Relaxed point defects in Sr6Nb2O11 (P1)

Each is one defect in a periodic cell, named by the atoms that it adds and removes. Nearby atoms may have rearranged, and its site needn't be the most stable one. Unless it was free, the lattice is the bulk crystal's, which may come from another functional.

W in place of one Nb atom (Nb11O66Sr36W, charge +1), loosely relaxed in r2SCAN:
114
Lattice="-0.0371 -10.2997 0.1003 -8.9412 5.1522 0.0105 3.2375 -2.0101 -19.0383" pbc="T T T"
O 2.207 -8.123 -17.754
O 1.992 -3.753 -17.786
O -0.746 -2.953 -17.783
O -1.025 -8.912 -17.729
O -3.767 -8.11 -17.718
O -3.986 -3.755 -17.742
O -2.973 -0.609 -17.571
O -5.968 -5.76 -17.508
O 0.01 -5.755 -17.542
Sr 0.432 -0.668 -17.374
Sr -2.572 -5.814 -17.314
Sr -5.553 -0.673 -17.341
Nb 0.427 -4.078 -16.551
Nb -2.546 1.071 -16.597
Nb -5.552 -4.086 -16.517
Sr -5.526 2.813 -15.803
Sr 0.403 -7.48 -15.707
Sr -2.575 -2.32 -15.738
O -2.144 -7.598 -15.395
O -1.177 -4.402 -15.358
O 0.887 -2.452 -15.441
O -5.123 -2.449 -15.411
O -4.136 0.745 -15.372
O 1.805 -9.57 -15.306
O -4.351 -5.177 -15.264
O 1.631 -5.171 -15.312
O -1.327 -0.01 -15.346
Sr -5.427 -0.635 -13.857
Sr 0.545 -0.637 -13.887
Sr -2.444 -5.783 -13.843
Sr -2.544 1.04 -13.381
O -0.124 -6.753 -13.299
Sr -5.558 -4.064 -13.291
Sr 0.382 -4.105 -13.317
O -3.089 -1.575 -13.342
O -6.044 -6.772 -13.206
O -4.863 1.251 -12.296
O 1.135 -9.154 -12.204
O -1.889 -4.004 -12.249
O -3.194 -7.214 -11.757
Nb 0.865 -7.215 -11.761
O -6.058 -2.065 -11.79
Nb -2.124 -2.064 -11.792
O -0.116 -2.062 -11.822
W -5.098 -7.212 -11.728
O 1.15 -5.288 -11.292
O -1.891 -0.132 -11.309
O -4.888 -5.382 -11.241
Sr -5.536 -0.091 -10.255
O -5.991 2.655 -10.334
Sr 0.336 -10.34 -10.195
O -0.149 -7.657 -10.227
Sr -2.587 -5.177 -10.198
O -3.115 -2.533 -10.247
Sr -5.478 -3.525 -9.688
Sr 0.503 -3.529 -9.733
Sr -2.488 -8.669 -9.631
O -6.058 -1.673 -8.287
O -0.083 -1.683 -8.309
O -3.954 0.292 -8.261
O -3.099 -6.817 -8.25
O -6.966 -4.867 -8.201
O -0.996 -4.85 -8.236
O -3.82 -4.148 -8.065
O -6.751 1.031 -8.131
O -0.845 -9.291 -8.025
Sr 0.383 -7.049 -7.791
Sr -2.587 -1.899 -7.821
Sr -5.579 -7.035 -7.716
Nb 0.392 -10.461 -6.97
Nb -2.581 -5.307 -6.991
Nb -5.546 -0.15 -7.035
Sr -5.557 -3.642 -6.189
Sr 0.416 -3.636 -6.24
Sr -2.583 -8.802 -6.149
O -7.325 3.783 -5.956
O -1.399 -6.524 -5.904
O -4.37 -1.365 -5.934
O -1.089 -0.626 -5.853
O -5.099 1.446 -5.877
O 0.846 -8.859 -5.816
O -4.104 -5.775 -5.787
O -2.134 -3.709 -5.843
O -7.078 -0.607 -5.839
Sr -5.548 -6.93 -4.256
Sr 0.427 -6.927 -4.314
Sr -2.545 -1.78 -4.337
Sr -2.457 -5.315 -3.752
O -5.925 -4.438 -3.777
O 0.042 -4.436 -3.824
Sr -5.427 -0.161 -3.789
O -2.928 0.709 -3.849
Sr 0.512 -10.462 -3.73
O -1.415 -7.344 -2.753
O -4.384 -2.185 -2.775
O -7.355 2.965 -2.803
Nb 0.038 -3.347 -2.277
O -6.928 -1.605 -2.263
O -0.957 -1.612 -2.302
Nb -2.967 -8.495 -2.205
O -3.958 -6.758 -2.225
Nb -5.933 -3.341 -2.236
O -4.709 1.061 -1.757
O -7.71 -4.085 -1.685
O -1.737 -4.092 -1.723
Sr -2.948 -2.159 -0.758
Sr -5.921 2.988 -0.795
O -2.035 -9.072 -0.661
Sr 0.018 -7.307 -0.736
O -5.001 -3.917 -0.689
O -7.971 1.223 -0.723
Sr 0.015 -0.336 -0.25
Sr -2.987 -5.482 -0.166
Sr -5.951 -0.334 -0.196

W in place of one Nb atom (Nb11O66Sr36W, charge -1), loosely relaxed in r2SCAN:
114
Lattice="-0.0371 -10.2997 0.1003 -8.9412 5.1522 0.0105 3.2375 -2.0101 -19.0383" pbc="T T T"
O 1.959 -3.752 -17.903
O 2.221 -8.106 -17.784
O -3.983 -3.746 -17.778
O -0.757 -2.936 -17.826
O -1.03 -8.938 -17.74
O -3.769 -8.114 -17.689
O 0.001 -5.754 -17.554
O -2.99 -0.617 -17.554
O -5.939 -5.755 -17.535
Sr 0.445 -0.669 -17.392
Sr -2.56 -5.805 -17.275
Sr -5.564 -0.652 -17.343
Nb 0.43 -4.057 -16.576
Nb -5.526 -4.095 -16.514
Nb -2.541 1.05 -16.549
Sr -5.513 2.797 -15.809
Sr 0.47 -7.489 -15.733
Sr -2.616 -2.335 -15.699
O 0.894 -2.408 -15.539
O 1.811 -9.611 -15.375
O -2.082 -7.612 -15.396
O 1.744 -5.026 -15.429
O -1.154 -4.379 -15.375
O -5.178 -2.421 -15.423
O -4.266 -5.094 -15.31
O -1.338 -0.04 -15.326
O -4.107 0.755 -15.337
Sr 0.567 -0.695 -13.919
Sr -2.316 -5.874 -13.771
Sr -5.508 -0.643 -13.812
O 0.212 -6.511 -13.563
O -5.922 -6.655 -13.402
Sr 0.408 -4.099 -13.304
Sr -5.648 -4.048 -13.276
O -3.146 -1.512 -13.331
Sr -2.504 1.079 -13.28
O 0.867 -9.11 -12.404
O -1.987 -3.986 -12.305
O -4.915 1.31 -12.279
Nb 0.559 -7.223 -11.758
O -6.172 -2.067 -11.833
Nb -2.205 -2.069 -11.789
O -0.203 -2.078 -11.846
W -5.44 -7.222 -11.711
O -1.516 -7.234 -11.626
O -5.083 -5.436 -11.169
O 0.948 -5.321 -11.193
O -1.945 -0.176 -11.211
Sr -2.714 -5.218 -10.268
O -3.206 -2.576 -10.26
Sr -5.668 -0.117 -10.262
Sr 0.374 -10.383 -10.241
O -6.09 2.549 -10.178
O 0.596 -7.956 -9.943
Sr -2.441 -8.605 -9.681
Sr -5.698 -3.475 -9.729
Sr 0.446 -3.512 -9.719
O -1.065 -4.856 -8.259
O -0.176 -1.681 -8.285
O -4.011 0.334 -8.253
O -3.109 -6.841 -8.214
O -5.989 -1.709 -8.166
O -6.984 -4.952 -8.134
O -3.89 -4.173 -8.076
O -6.856 0.958 -8.057
O -0.896 -9.282 -7.975
Sr -2.682 -1.894 -7.859
Sr -5.594 -7.06 -7.717
Sr 0.411 -7.021 -7.745
Nb 0.348 -10.465 -6.977
Nb -2.631 -5.294 -7.02
Nb -5.552 -0.129 -7.007
Sr -2.602 -8.774 -6.158
Sr -5.58 -3.631 -6.207
Sr 0.359 -3.641 -6.233
O -1.428 -6.483 -5.874
O -2.184 -3.686 -5.856
O -4.372 -1.337 -5.884
O -7.394 3.749 -5.919
O 0.83 -8.854 -5.799
O -4.136 -5.766 -5.774
O -7.071 -0.595 -5.759
O -1.113 -0.6 -5.806
O -5.104 1.469 -5.844
Sr -5.584 -6.917 -4.255
Sr 0.402 -6.922 -4.301
Sr -2.559 -1.775 -4.338
Sr 0.491 -10.46 -3.752
Sr -2.489 -5.296 -3.774
O -5.924 -4.425 -3.775
O 0.022 -4.408 -3.821
Sr -5.434 -0.151 -3.782
O -2.929 0.733 -3.836
O -4.401 -2.173 -2.764
O -7.367 2.99 -2.76
O -1.437 -7.299 -2.732
Nb 0.02 -3.332 -2.269
O -6.939 -1.587 -2.26
O -0.976 -1.6 -2.307
Nb -2.977 -8.471 -2.2
O -3.984 -6.739 -2.225
Nb -5.95 -3.331 -2.235
O -7.74 -4.059 -1.719
O -1.756 -4.084 -1.727
O -4.714 1.081 -1.748
Sr -2.959 -2.15 -0.759
Sr -5.925 2.992 -0.754
O -2.031 -9.06 -0.67
Sr 0.015 -7.285 -0.725
O -5.036 -3.926 -0.689
O -7.985 1.22 -0.724
Sr 0.036 -0.326 -0.264
Sr -2.995 -5.481 -0.162
Sr -5.951 -0.322 -0.19

W in place of one Nb atom (Nb11O66Sr36W, charge -3), loosely relaxed in r2SCAN:
114
Lattice="-0.0371 -10.2997 0.1003 -8.9412 5.1522 0.0105 3.2375 -2.0101 -19.0383" pbc="T T T"
O 1.959 -3.76 -17.928
O -1.008 -8.919 -17.751
O 2.221 -8.088 -17.793
O -3.976 -3.749 -17.796
O -0.77 -2.919 -17.828
O -3.765 -8.087 -17.705
O -0.013 -5.743 -17.568
O -2.991 -0.602 -17.586
O -5.935 -5.745 -17.538
Sr 0.452 -0.655 -17.389
Sr -2.558 -5.796 -17.269
Sr -5.549 -0.624 -17.33
Nb 0.442 -4.047 -16.573
Nb -5.523 -4.073 -16.509
Nb -2.532 1.065 -16.546
Sr 0.469 -7.469 -15.737
Sr -2.602 -2.327 -15.73
Sr -5.478 2.857 -15.744
O 0.916 -2.391 -15.565
O -5.151 -2.4 -15.451
O 1.803 -9.595 -15.385
O -2.079 -7.586 -15.395
O 1.745 -5.043 -15.432
O -1.145 -4.361 -15.366
O -1.336 -0.051 -15.353
O -4.119 0.769 -15.352
O -4.254 -5.081 -15.307
Sr 0.538 -0.699 -13.914
Sr -5.489 -0.649 -13.803
Sr -2.298 -5.856 -13.742
O 0.208 -6.499 -13.557
O -6.04 -6.638 -13.375
O -3.108 -1.545 -13.35
Sr -5.674 -4.1 -13.26
Sr 0.443 -4.087 -13.292
Sr -2.554 1.122 -13.274
O 0.802 -9.104 -12.427
O -1.951 -4 -12.243
O -4.846 1.177 -12.213
O -6.166 -2.082 -11.885
Nb -2.199 -2.072 -11.78
O -0.193 -2.065 -11.835
W -5.353 -7.268 -11.744
Nb 0.568 -7.221 -11.745
O -1.45 -7.231 -11.497
O -5.146 -5.41 -11.197
O 0.964 -5.313 -11.195
O -1.947 -0.173 -11.219
Sr -2.776 -5.269 -10.259
O -3.235 -2.545 -10.258
Sr -5.682 -0.149 -10.252
Sr 0.35 -10.335 -10.241
O -5.911 2.424 -10.155
O 0.807 -7.949 -9.938
Sr -2.617 -8.66 -9.688
Sr -5.69 -3.482 -9.743
Sr 0.487 -3.501 -9.735
O -1.066 -4.856 -8.273
O -0.192 -1.704 -8.29
O -3.108 -6.893 -8.166
O -4.002 0.299 -8.217
O -0.892 -9.274 -8.054
O -6.979 -4.981 -8.123
O -3.908 -4.191 -8.081
O -5.977 -1.751 -8.111
O -6.875 0.927 -8.039
Sr 0.399 -7.033 -7.77
Sr -2.696 -1.923 -7.847
Sr -5.599 -7.088 -7.733
Nb 0.331 -10.469 -7
Nb -2.627 -5.302 -7.027
Nb -5.566 -0.154 -6.985
Sr -2.607 -8.762 -6.187
Sr 0.35 -3.656 -6.249
Sr -5.591 -3.646 -6.218
O -1.415 -6.488 -5.861
O -2.18 -3.673 -5.854
O -7.423 3.738 -5.907
O 0.803 -8.844 -5.815
O -4.144 -5.761 -5.762
O -4.385 -1.364 -5.843
O -1.153 -0.583 -5.842
O -5.105 1.472 -5.832
O -7.087 -0.6 -5.73
Sr -5.599 -6.915 -4.259
Sr 0.395 -6.932 -4.297
Sr -2.56 -1.774 -4.338
Sr 0.477 -10.454 -3.777
Sr -2.49 -5.289 -3.809
O -5.94 -4.41 -3.786
O 0.032 -4.39 -3.827
Sr -5.43 -0.154 -3.793
O -2.901 0.751 -3.844
O -4.4 -2.169 -2.753
O -1.438 -7.266 -2.712
O -7.371 3.02 -2.742
Nb 0.014 -3.317 -2.273
O -6.94 -1.574 -2.258
O -0.984 -1.583 -2.313
Nb -2.977 -8.456 -2.206
O -3.992 -6.728 -2.238
Nb -5.962 -3.323 -2.239
O -4.715 1.083 -1.76
O -1.771 -4.069 -1.749
O -7.766 -4.046 -1.745
O -2.04 -9.053 -0.67
Sr 0.018 -7.276 -0.714
O -5.059 -3.94 -0.693
Sr -2.962 -2.143 -0.746
O -8.004 1.214 -0.73
Sr -5.919 2.995 -0.739
Sr 0.041 -0.313 -0.258
Sr -2.99 -5.469 -0.172
Sr -5.951 -0.313 -0.198

W in place of one Nb atom (Nb11O66Sr36W, charge -2, atomic moments summing to 0.8 μB), loosely relaxed in r2SCAN:
114
Lattice="-0.0371 -10.2997 0.1003 -8.9412 5.1522 0.0105 3.2375 -2.0101 -19.0383" pbc="T T T"
O 1.952 -3.759 -17.919
O -1.027 -8.937 -17.753
O 2.225 -8.09 -17.79
O -3.983 -3.751 -17.8
O -0.761 -2.926 -17.827
O -3.76 -8.102 -17.702
O -0.01 -5.744 -17.561
O -2.992 -0.603 -17.567
O -5.935 -5.747 -17.538
Sr 0.454 -0.657 -17.392
Sr -2.56 -5.801 -17.273
Sr -5.552 -0.633 -17.335
Nb 0.437 -4.05 -16.569
Nb -5.52 -4.08 -16.507
Nb -2.533 1.058 -16.539
Sr -5.489 2.84 -15.763
Sr 0.475 -7.473 -15.718
Sr -2.605 -2.33 -15.707
O 0.908 -2.399 -15.557
O -5.152 -2.408 -15.454
O 1.808 -9.602 -15.393
O -2.074 -7.594 -15.413
O 1.742 -5.036 -15.437
O -1.143 -4.363 -15.372
O -1.342 -0.041 -15.351
O -4.109 0.763 -15.355
O -4.254 -5.082 -15.32
Sr 0.545 -0.697 -13.916
Sr -2.295 -5.877 -13.751
Sr -5.497 -0.658 -13.803
O 0.203 -6.486 -13.557
O -5.99 -6.595 -13.408
Sr 0.447 -4.091 -13.278
O -3.112 -1.521 -13.341
Sr -5.669 -4.086 -13.243
Sr -2.561 1.103 -13.234
O 0.791 -9.095 -12.445
O -1.979 -3.993 -12.281
O -4.888 1.15 -12.244
O -6.188 -2.077 -11.876
W -5.415 -7.268 -11.755
Nb -2.195 -2.072 -11.783
O -0.192 -2.082 -11.841
Nb 0.56 -7.221 -11.749
O -1.474 -7.234 -11.528
O -5.221 -5.381 -11.164
O 0.947 -5.32 -11.181
O -1.925 -0.185 -11.198
Sr 0.403 -10.361 -10.272
Sr -2.808 -5.258 -10.303
O -3.234 -2.555 -10.267
Sr -5.67 -0.131 -10.283
O -5.929 2.399 -10.152
O 0.759 -7.966 -9.943
Sr -2.564 -8.646 -9.687
Sr -5.701 -3.458 -9.742
Sr 0.477 -3.509 -9.734
O -1.075 -4.857 -8.262
O -0.185 -1.69 -8.29
O -3.11 -6.871 -8.176
O -4.01 0.306 -8.217
O -6.985 -4.97 -8.118
O -3.9 -4.185 -8.076
O -5.993 -1.735 -8.106
O -0.894 -9.274 -8.025
O -6.884 0.931 -8.02
Sr -2.691 -1.91 -7.862
Sr -5.607 -7.083 -7.753
Sr 0.395 -7.024 -7.778
Nb 0.331 -10.464 -7.002
Nb -2.63 -5.295 -7.036
Nb -5.567 -0.146 -6.993
Sr -2.609 -8.762 -6.175
Sr -5.595 -3.638 -6.219
Sr 0.35 -3.647 -6.232
O -1.424 -6.473 -5.868
O -2.183 -3.682 -5.858
O -4.386 -1.348 -5.852
O -7.425 3.748 -5.912
O 0.806 -8.852 -5.812
O -4.132 -5.756 -5.762
O -1.142 -0.585 -5.831
O -5.103 1.467 -5.832
O -7.077 -0.591 -5.722
Sr -5.597 -6.913 -4.27
Sr 0.395 -6.929 -4.302
Sr -2.564 -1.773 -4.343
Sr 0.474 -10.455 -3.768
Sr -2.495 -5.289 -3.789
O -5.941 -4.414 -3.784
O 0.02 -4.399 -3.816
Sr -5.436 -0.15 -3.781
O -2.914 0.742 -3.835
O -4.404 -2.173 -2.753
O -7.375 3.008 -2.753
O -1.443 -7.278 -2.721
Nb 0.013 -3.319 -2.268
O -6.942 -1.579 -2.256
O -0.984 -1.587 -2.309
Nb -2.98 -8.458 -2.202
O -3.992 -6.729 -2.235
Nb -5.962 -3.328 -2.238
O -4.715 1.087 -1.752
O -7.757 -4.051 -1.734
O -1.764 -4.073 -1.734
Sr -2.962 -2.146 -0.751
O -2.036 -9.049 -0.672
Sr 0.016 -7.278 -0.715
O -5.053 -3.945 -0.696
O -7.992 1.225 -0.727
Sr -5.921 3.003 -0.749
Sr 0.04 -0.32 -0.251
Sr -2.99 -5.475 -0.158
Sr -5.952 -0.312 -0.188

W in place of one Nb atom (Nb27O154Sr84W, atomic moments summing to 0.9 μB), relaxed in r2SCAN:
266
Lattice="-3.0422 -15.4487 0.1707 -11.9092 10.3028 -0.0194 3.2375 -2.0101 -19.0383" pbc="T T T"
O -3.989 -3.759 -17.763
O 1.983 -3.763 -17.807
O -6.73 -2.956 -17.755
O -0.755 -2.958 -17.798
O -6.958 1.392 -17.793
O -0.983 1.388 -17.837
O -9.698 2.195 -17.785
O -3.722 2.195 -17.829
O -0.793 -13.257 -17.697
O -6.995 -8.902 -17.694
O -1.022 -8.911 -17.74
O -9.735 -8.104 -17.686
O -3.76 -8.106 -17.733
O -9.963 -3.758 -17.724
O -0.003 -5.756 -17.556
O -2.968 -0.604 -17.581
O -5.935 4.546 -17.609
O -3.007 -10.905 -17.482
O -5.973 -5.752 -17.512
O -8.941 -0.602 -17.542
O -0.035 -16.055 -17.449
Sr 0.428 -0.665 -17.372
Sr -8.514 4.49 -17.361
Sr 0.39 -10.962 -17.273
Sr -8.551 -5.81 -17.255
Sr -2.578 -5.813 -17.303
Sr -5.547 -0.661 -17.33
Sr -5.584 -10.958 -17.235
Nb 0.422 -4.079 -16.556
Nb -2.545 1.074 -16.586
Nb -2.583 -9.226 -16.489
Nb -11.523 -4.074 -16.471
Nb -5.551 -4.076 -16.512
Nb -8.519 1.075 -16.542
Nb -8.556 -9.223 -16.443
Sr -5.533 2.83 -15.769
Sr -8.501 7.98 -15.796
Sr -5.576 -7.472 -15.674
Sr 0.4 -7.474 -15.712
Sr -8.542 -2.321 -15.701
Sr -2.567 -2.322 -15.74
Sr -2.605 -12.622 -15.641
O 0.865 -2.443 -15.472
O -8.075 2.71 -15.46
O -8.119 -7.587 -15.356
O -2.142 -7.59 -15.405
O -1.173 -4.409 -15.363
O -11.083 -2.436 -15.392
O -5.108 -2.439 -15.432
O -1.328 -0.007 -15.357
O -4.14 0.742 -15.392
O -7.11 5.892 -15.422
O -1.21 -14.708 -15.261
O -5.147 -12.739 -15.333
O -1.365 -10.306 -15.26
O -4.178 -9.555 -15.294
O -4.334 -5.157 -15.286
O 1.637 -5.161 -15.329
O -7.146 -4.406 -15.314
O -7.305 -0.009 -15.313
O -10.114 0.742 -15.348
O -7.337 -10.302 -15.217
O -10.305 -5.151 -15.242
Sr 0.555 -0.644 -13.886
Sr -8.387 4.507 -13.875
Sr -8.423 -5.788 -13.759
Sr -2.451 -5.794 -13.818
Sr -11.394 -0.641 -13.803
Sr -5.419 -0.643 -13.845
Sr -5.454 -10.941 -13.748
O -6.037 3.571 -13.375
O -6.075 -6.732 -13.276
O -0.105 -6.738 -13.315
Sr -5.565 -4.097 -13.27
Sr 0.408 -4.101 -13.313
O -9.048 -1.604 -13.296
O -3.072 -1.583 -13.346
Sr -8.533 1.047 -13.297
Sr -2.56 1.053 -13.343
O -3.107 -11.883 -13.247
Sr -8.569 -9.245 -13.199
Sr -2.597 -9.247 -13.245
O -12.046 -6.727 -13.232
Sr -11.537 -4.096 -13.228
O -1.858 -3.997 -12.26
O -4.827 1.153 -12.287
O -7.793 6.304 -12.319
O -1.894 -14.297 -12.158
O -4.863 -9.149 -12.186
O -7.823 -4.013 -12.174
O -10.797 1.152 -12.244
O -3.068 3.087 -11.857
O -3.104 -7.216 -11.76
O -6.075 -2.066 -11.787
Nb -2.105 -2.065 -11.794
O -0.097 -2.067 -11.826
Nb -11.046 3.085 -11.782
O -9.039 3.084 -11.818
Nb -5.074 3.086 -11.82
Nb -2.142 -12.365 -11.693
Nb -11.08 -7.213 -11.678
O -9.075 -7.215 -11.701
Nb -5.11 -7.215 -11.722
O -12.044 -2.067 -11.74
Nb -8.083 -2.076 -11.74
O -7.827 -0.15 -11.258
O -1.847 -0.142 -11.307
O -10.787 5.009 -11.297
O -7.865 -10.441 -11.155
O -1.881 -10.441 -11.209
O -10.823 -5.29 -11.188
O -4.85 -5.293 -11.233
Sr -5.559 -0.052 -10.267
Sr 0.416 -0.05 -10.308
O -6.063 2.623 -10.272
Sr -8.522 5.097 -10.297
O -9.013 7.771 -10.293
Sr -5.597 -10.349 -10.165
O -6.1 -7.673 -10.173
O -0.121 -7.677 -10.211
Sr -2.587 -5.2 -10.239
O -9.07 -2.527 -10.182
O -3.096 -2.525 -10.247
Sr -11.528 -0.05 -10.224
O -3.128 -12.824 -10.143
Sr -8.565 -5.209 -10.127
Sr -2.456 1.637 -9.767
Sr -2.492 -8.663 -9.668
Sr -5.466 -3.518 -9.694
Sr 0.518 -3.513 -9.736
Sr -8.43 1.636 -9.724
Sr -8.471 -8.66 -9.618
Sr -11.427 -3.511 -9.647
O -6.057 -1.679 -8.263
O -0.087 -1.676 -8.303
O -3.961 0.297 -8.253
O -9.029 3.472 -8.291
O -6.93 5.448 -8.281
O -6.096 -11.978 -8.159
O -3.999 -10 -8.151
O -3.089 -6.828 -8.233
O -0.992 -4.852 -8.225
O -12.027 -1.68 -8.215
O -9.935 0.301 -8.207
O -9.022 -6.851 -8.117
O -12.937 -4.849 -8.143
O -6.965 -4.834 -8.131
O -3.817 -4.143 -8.057
O -6.786 1.007 -8.08
O -0.811 1.013 -8.124
O -9.753 6.161 -8.11
O -6.821 -9.292 -7.986
O -0.849 -9.295 -8.023
O -9.782 -4.174 -7.981
Sr -5.59 -7.046 -7.755
Sr -8.555 -1.892 -7.772
Sr -2.586 -1.898 -7.822
Sr -11.527 3.256 -7.809
Sr -5.554 3.254 -7.85
Sr -2.62 -12.194 -7.718
Sr -11.552 -7.04 -7.7
Nb 0.425 -0.154 -7.074
Nb -8.517 4.995 -7.061
W -8.547 -5.296 -6.959
Nb -2.579 -5.305 -7.005
Nb -11.52 -0.153 -6.989
Nb -5.546 -0.156 -7.032
Nb -5.588 -10.454 -6.932
Sr -2.556 1.51 -6.265
Sr -2.598 -8.79 -6.167
Sr -11.535 -3.637 -6.151
Sr -5.567 -3.638 -6.206
Sr 0.413 -3.64 -6.236
Sr -8.528 1.508 -6.222
Sr -8.568 -8.777 -6.134
O -7.335 3.779 -5.951
O -10.302 8.933 -5.983
O -7.366 -6.484 -5.901
O -1.399 -6.521 -5.892
O -10.339 -1.368 -5.875
O -4.362 -1.369 -5.924
O -5.097 1.441 -5.862
O -8.065 6.592 -5.892
O -4.403 -11.666 -5.819
O -5.142 -8.852 -5.763
O -10.077 -5.78 -5.788
O -4.098 -5.763 -5.781
O -8.138 -3.702 -5.836
O -2.126 -3.707 -5.838
O -7.065 -0.625 -5.807
O -1.094 -0.615 -5.849
O -11.069 1.444 -5.82
O -10.038 4.534 -5.838
O -2.165 -14.008 -5.732
O -7.106 -10.915 -5.709
O -1.133 -10.916 -5.747
Sr -5.513 3.373 -4.368
Sr -5.552 -6.919 -4.277
Sr -8.517 -1.783 -4.298
Sr -2.545 -1.781 -4.339
Sr -11.486 3.373 -4.325
Sr -2.582 -12.08 -4.236
Sr -11.517 -6.921 -4.237
Sr -8.441 -5.31 -3.786
Sr -2.456 -5.308 -3.768
O -5.94 -4.418 -3.799
Sr -11.4 -0.158 -3.751
Sr -5.425 -0.162 -3.793
O -8.89 0.714 -3.802
O -2.918 0.717 -3.846
Sr -8.396 4.993 -3.822
O -11.861 5.869 -3.837
Sr -2.494 -15.613 -3.666
Sr -5.465 -10.458 -3.694
O -8.934 -9.58 -3.71
O -2.956 -9.582 -3.746
O -11.887 -4.433 -3.738
O -4.388 -2.186 -2.771
O -7.355 2.97 -2.799
O -10.317 8.115 -2.838
O -4.424 -12.479 -2.666
O -7.392 -7.329 -2.718
O -1.42 -7.327 -2.737
O -10.361 -2.176 -2.726
O -6.931 -1.6 -2.256
O -0.954 -1.601 -2.301
Nb -8.906 1.814 -2.263
Nb -2.933 1.812 -2.304
O -9.9 3.55 -2.288
Nb -11.872 6.965 -2.295
O -6.97 -11.902 -2.159
Nb -8.943 -8.482 -2.171
Nb -2.971 -8.486 -2.206
O -3.969 -6.75 -2.242
O -9.936 -6.747 -2.2
Nb -11.911 -3.336 -2.195
Nb -5.947 -3.34 -2.242
O -12.906 -1.601 -2.217
O -4.708 1.062 -1.757
O -7.674 6.217 -1.786
O -4.747 -9.233 -1.659
O -13.687 -4.088 -1.652
O -7.729 -4.085 -1.716
O -1.74 -4.085 -1.73
O -10.684 1.068 -1.718
Sr -2.952 -2.158 -0.758
O -2.005 1.226 -0.761
Sr -5.916 2.992 -0.786
O -10.944 6.382 -0.751
Sr -2.986 -12.46 -0.652
O -2.043 -9.07 -0.663
Sr -5.958 -7.303 -0.692
O -5.022 -3.935 -0.7
Sr -8.923 -2.156 -0.713
O -7.977 1.23 -0.72
Sr -11.891 2.996 -0.743
O -8.01 -9.058 -0.626
Sr -11.925 -7.301 -0.647
O -10.985 -3.919 -0.65
Sr -11.891 9.97 -0.255
Sr -2.986 -5.483 -0.171
Sr -11.928 -0.329 -0.156
Sr -5.953 -0.331 -0.196
Sr -8.921 4.82 -0.227
Sr -5.99 -10.63 -0.098
Sr -8.959 -5.478 -0.138

W in place of one Nb atom (Nb11O66Sr36W, charge +1), loosely relaxed in HSE06:
114
Lattice="-0.0371 -10.2997 0.1003 -8.9412 5.1522 0.0105 3.2375 -2.0101 -19.0383" pbc="T T T"
O 2.227 -8.116 -17.769
O -3.999 -3.769 -17.771
O 1.976 -3.766 -17.808
O -0.742 -2.963 -17.796
O -1.03 -8.922 -17.738
O -3.747 -8.115 -17.728
O -2.97 -0.598 -17.578
O -5.973 -5.745 -17.506
O -0.001 -5.746 -17.545
Sr 0.432 -0.663 -17.377
Sr -2.575 -5.812 -17.31
Sr -5.542 -0.662 -17.34
Nb 0.428 -4.074 -16.555
Nb -2.542 1.073 -16.586
Nb -5.545 -4.073 -16.516
Sr -5.532 2.84 -15.766
Sr 0.405 -7.46 -15.702
Sr -2.563 -2.31 -15.732
O 0.869 -2.446 -15.476
O -2.136 -7.597 -15.41
O -1.161 -4.394 -15.367
O -5.104 -2.445 -15.438
O -1.336 0.001 -15.357
O -4.128 0.756 -15.393
O 1.808 -9.543 -15.335
O -4.338 -5.146 -15.289
O 1.636 -5.147 -15.329
Sr -5.408 -0.639 -13.868
Sr 0.567 -0.636 -13.911
Sr -2.438 -5.789 -13.846
O -6.067 -6.725 -13.255
O -0.092 -6.73 -13.296
Sr -5.577 -4.102 -13.27
Sr 0.398 -4.106 -13.315
O -3.062 -1.582 -13.317
Sr -2.569 1.039 -13.335
O -1.867 -3.99 -12.256
O -4.842 1.166 -12.284
O 1.092 -9.136 -12.216
Nb 0.853 -7.213 -11.753
O -6.096 -2.06 -11.772
Nb -2.112 -2.069 -11.778
O -0.125 -2.055 -11.825
Nb -5.118 -7.217 -11.717
O -3.123 -7.214 -11.748
O -1.887 -0.16 -11.251
O -4.858 -5.302 -11.207
O 1.095 -5.298 -11.245
Sr -2.588 -5.206 -10.283
Sr -5.574 -0.045 -10.28
O -6.06 2.623 -10.271
Sr 0.36 -10.343 -10.221
O -0.135 -7.665 -10.208
O -3.07 -2.569 -10.224
Sr -2.49 -8.655 -9.656
Sr -5.446 -3.513 -9.696
Sr 0.518 -3.503 -9.739
O -0.079 -1.682 -8.287
O -3.056 -6.77 -8.164
O -1.08 -4.869 -8.157
O -6.98 -4.841 -8.171
O -6.037 -1.687 -8.239
O -3.983 0.323 -8.243
O -6.807 0.989 -8.071
O -0.858 -9.299 -8.007
O -3.77 -4.195 -8.012
Sr -5.624 -7.062 -7.765
Sr 0.405 -7.07 -7.801
Sr -2.584 -1.856 -7.845
Nb 0.383 -10.457 -6.973
W -2.585 -5.302 -6.999
Nb -5.551 -0.155 -7.026
Sr -5.598 -3.621 -6.187
Sr 0.442 -3.627 -6.215
Sr -2.593 -8.839 -6.14
O -7.315 3.8 -5.972
O -1.451 -6.459 -5.945
O -2.16 -3.78 -5.894
O -4.36 -1.366 -5.939
O -1.081 -0.654 -5.855
O -5.097 1.445 -5.877
O 0.81 -8.852 -5.81
O -4.039 -5.754 -5.828
O -7.061 -0.616 -5.808
Sr -5.549 -6.92 -4.276
Sr 0.417 -6.909 -4.308
Sr -2.547 -1.783 -4.34
O -5.9 -4.439 -3.784
O -0.009 -4.422 -3.835
Sr -5.409 -0.168 -3.775
O -2.913 0.697 -3.837
Sr 0.521 -10.474 -3.723
Sr -2.466 -5.316 -3.711
O -1.425 -7.35 -2.781
O -4.38 -2.204 -2.791
O -7.351 2.925 -2.847
Nb 0.031 -3.343 -2.285
O -6.92 -1.623 -2.287
O -0.94 -1.622 -2.306
Nb -2.968 -8.499 -2.209
O -3.953 -6.773 -2.244
Nb -5.931 -3.346 -2.245
O -4.691 1.055 -1.761
O -7.697 -4.098 -1.707
O -1.733 -4.095 -1.728
Sr -2.95 -2.172 -0.752
Sr -5.92 2.976 -0.791
O -2.036 -9.053 -0.681
Sr 0.021 -7.324 -0.732
O -5.013 -3.911 -0.712
O -7.981 1.237 -0.749
Sr -5.953 -0.328 -0.176
Sr 0.023 -0.325 -0.214
Sr -2.986 -5.478 -0.137
